Relaxed crystal structures

US2O9 (P-1), relaxed in r2SCAN+rVV10:
{"group": "P-1", "cell": {"a": 6.424, "b": 6.807, "c": 7.945, "alpha": 88.08, "beta": 78.27, "gamma": 75.84}, "sites": [["U", "2i", 0.2058, 0.2048, 0.2548], ["S", "2i", 0.0194, 0.7518, 0.1475], ["S", "2i", 0.4014, 0.259, 0.6479], ["O", "2i", 0.0164, 0.293, 0.0197], ["O", "2i", 0.0369, 0.7867, 0.5944], ["O", "2i", 0.1018, 0.5712, 0.2393], ["O", "2i", 0.1448, 0.9024, 0.1404], ["O", "2i", 0.2122, 0.1349, 0.7396], ["O", "2i", 0.3389, 0.3246, 0.4847], ["O", "2i", 0.394, 0.4165, 0.763], ["O", "2i", 0.4061, 0.9105, 0.378], ["O", "2i", 0.449, 0.1953, 0.1053]]}

UO3 (Pm-3m), relaxed in r2SCAN+rVV10:
{"group": "Pm-3m", "cell": {"a": 4.133}, "sites": [["U", "1a", 0, 0, 0], ["O", "3d", 0.5, 0, 0]]}

UB2O6 (C2/c), relaxed in r2SCAN+rVV10:
{"group": "C2/c", "cell": {"a": 12.511, "b": 4.169, "c": 10.214, "beta": 122.77}, "sites": [["U", "4e", 0, 0.2257, 0.25], ["B", "8f", 0.1998, 0.6319, 0.2511], ["O", "8f", 0.1046, 0.7415, 0.2608], ["O", "8f", 0.1994, 0.3022, 0.233], ["O", "8f", 0.0913, 0.2308, 0.4565]]}

CrUO5(SO4) (P-1), relaxed in r2SCAN+rVV10:
{"group": "P-1", "cell": {"a": 6.535, "b": 6.955, "c": 8.12, "alpha": 89.77, "beta": 79.65, "gamma": 75.46}, "sites": [["U", "2i", 0.2265, 0.2093, 0.2577], ["Cr", "2i", 0.0125, 0.757, 0.1522], ["S", "2i", 0.4163, 0.2522, 0.6429], ["O", "2i", 0.0364, 0.2989, 0.0259], ["O", "2i", 0.0151, 0.7664, 0.5984], ["O", "2i", 0.1403, 0.5619, 0.2336], ["O", "2i", 0.1387, 0.928, 0.1356], ["O", "2i", 0.235, 0.1402, 0.7111], ["O", "2i", 0.3725, 0.3182, 0.4777], ["O", "2i", 0.4026, 0.4082, 0.7604], ["O", "2i", 0.3867, 0.9108, 0.379], ["O", "2i", 0.4668, 0.1831, 0.1127]]}

CrUO5(SO4) (P-1), relaxed in r2SCAN+rVV10:
{"group": "P-1", "cell": {"a": 6.694, "b": 6.788, "c": 7.979, "alpha": 87.61, "beta": 78.66, "gamma": 77.1}, "sites": [["U", "2i", 0.1939, 0.2096, 0.253], ["S", "2i", 0.0316, 0.753, 0.1351], ["Cr", "2i", 0.3967, 0.2522, 0.6517], ["O", "2i", -0.0195, 0.2971, 0.038], ["O", "2i", 0.0326, 0.79, 0.5918], ["O", "2i", 0.099, 0.5736, 0.2339], ["O", "2i", 0.1586, 0.9009, 0.1339], ["O", "2i", 0.1901, 0.141, 0.7734], ["O", "2i", 0.3288, 0.3332, 0.4719], ["O", "2i", 0.4232, 0.4322, 0.7541], ["O", "2i", 0.3959, 0.929, 0.3758], ["O", "2i", 0.4173, 0.208, 0.0948]]}

UO2(SO4) (P-1), relaxed in r2SCAN+rVV10:
{"group": "P-1", "cell": {"a": 6.604, "b": 7.176, "c": 5.604, "alpha": 76.72, "beta": 101.47, "gamma": 89.24}, "sites": [["U", "2i", 0.1518, 0.2533, 0.9668], ["S", "2i", 0.701, 0.2376, 0.1041], ["O", "2i", 0.2384, 0.1896, 0.2912], ["O", "2i", 0.0655, 0.3165, 0.6423], ["O", "2i", 0.8269, 0.0831, 0.0417], ["O", "2i", 0.8246, 0.41, 0.0242], ["O", "2i", 0.4979, 0.2668, 0.925], ["O", "2i", 0.6877, 0.2004, 0.3598]]}

CrUO5(SeO4) (P-1), relaxed in r2SCAN+rVV10:
{"group": "P-1", "cell": {"a": 6.665, "b": 6.946, "c": 8.203, "alpha": 91, "beta": 80.12, "gamma": 75.71}, "sites": [["U", "2i", 0.2245, 0.2155, 0.2553], ["Cr", "2i", 0.0159, 0.7608, 0.1482], ["Se", "2i", 0.4198, 0.2606, 0.6481], ["O", "2i", 0.0346, 0.3003, 0.0271], ["O", "2i", 0.0137, 0.7536, 0.6037], ["O", "2i", 0.1419, 0.5678, 0.2286], ["O", "2i", 0.141, 0.9312, 0.1303], ["O", "2i", 0.2241, 0.1342, 0.7158], ["O", "2i", 0.3705, 0.3379, 0.4684], ["O", "2i", 0.4044, 0.4302, 0.7862], ["O", "2i", 0.3677, 0.9245, 0.3842], ["O", "2i", 0.4605, 0.1808, 0.1121]]}

Cr2UO9 (P-1), relaxed in r2SCAN+rVV10:
{"group": "P-1", "cell": {"a": 6.883, "b": 6.948, "c": 8.027, "alpha": 89.62, "beta": 79.6, "gamma": 76.71}, "sites": [["U", "2i", 0.2115, 0.2147, 0.2591], ["Cr", "2i", 0.0261, 0.7576, 0.1388], ["Cr", "2i", 0.4139, 0.2467, 0.6485], ["O", "2i", -0.0033, 0.3053, 0.0485], ["O", "2i", 0.0087, 0.7706, 0.5857], ["O", "2i", 0.1317, 0.5665, 0.2332], ["O", "2i", 0.1527, 0.9271, 0.1287], ["O", "2i", 0.2137, 0.1423, 0.7471], ["O", "2i", 0.3579, 0.3336, 0.469], ["O", "2i", 0.4321, 0.4182, 0.7651], ["O", "2i", 0.3804, 0.9316, 0.3803], ["O", "2i", 0.4283, 0.1997, 0.1008]]}

UO2(SeO3) (P21/m), relaxed in r2SCAN+rVV10:
{"group": "P2_1/m", "cell": {"a": 5.282, "b": 9.284, "c": 4.231, "beta": 93.16}, "sites": [["U", "2a", 0, 0, 0], ["Se", "2e", 0.3261, 0.25, 0.6056], ["O", "2e", 0.218, 0.25, -0.0191], ["O", "4f", 0.1406, 0.1041, 0.4991], ["O", "4f", 0.29, 0.9039, 0.0159]]}

UV2O8 (C2/m), relaxed in r2SCAN+rVV10:
{"group": "C2/m", "cell": {"a": 16.355, "b": 3.713, "c": 4.31, "beta": 98.46}, "sites": [["U", "2a", 0, 0, 0], ["V", "4i", 0.3169, 0, 0.1546], ["O", "4i", 0.3136, 0, 0.5166], ["O", "4i", 0.4242, 0, 0.1164], ["O", "4i", 0.2003, 0, -0.0458], ["O", "4i", 0.0656, 0, 0.3662]]}

CrUO5(SO4) (P21/c), relaxed in r2SCAN+rVV10:
{"group": "P2_1/c", "cell": {"a": 5.237, "b": 12.437, "c": 11.915, "beta": 100.4}, "sites": [["U", "4e", 0.9668, 0.8428, 0.8161], ["S", "4e", 0.0787, 0.1266, 0.887], ["Cr", "4e", 0.2702, 0.0666, 0.6822], ["O", "4e", 0.2816, 0.8449, 0.8966], ["O", "4e", 0.6468, 0.841, 0.74], ["O", "4e", 0.9172, 0.0301, 0.8705], ["O", "4e", 0.9402, 0.2185, 0.8284], ["O", "4e", 0.1853, 0.149, 0.0057], ["O", "4e", 0.3225, 0.1045, 0.8322], ["O", "4e", 0.1175, 0.9522, 0.6749], ["O", "4e", 0.0868, 0.1622, 0.6194], ["O", "4e", 0.5358, 0.0604, 0.6405]]}

CrUO5(SO4) (P21/c), relaxed in r2SCAN+rVV10:
{"group": "P2_1/n", "cell": {"a": 5.873, "b": 18.106, "c": 6.743, "beta": 96.63}, "sites": [["U", "4e", 0.2323, 0.1212, 0.7625], ["S", "4e", 0.0446, 0.0635, 0.2344], ["Cr", "4e", 0.674, 0.1832, 0.1865], ["O", "4e", 1.0153, 0.0098, 0.7005], ["O", "4e", -0.0293, 0.1649, 0.7914], ["O", "4e", 0.1324, 0.1107, 0.4017], ["O", "4e", 0.1994, 0.0596, 0.0806], ["O", "4e", 0.8216, 0.0988, 0.134], ["O", "4e", 0.3242, 0.2427, 0.6575], ["O", "4e", 0.6199, 0.1779, 0.4072], ["O", "4e", 0.4399, 0.1839, 0.0335], ["O", "4e", 0.4873, 0.0733, 0.7373]]}
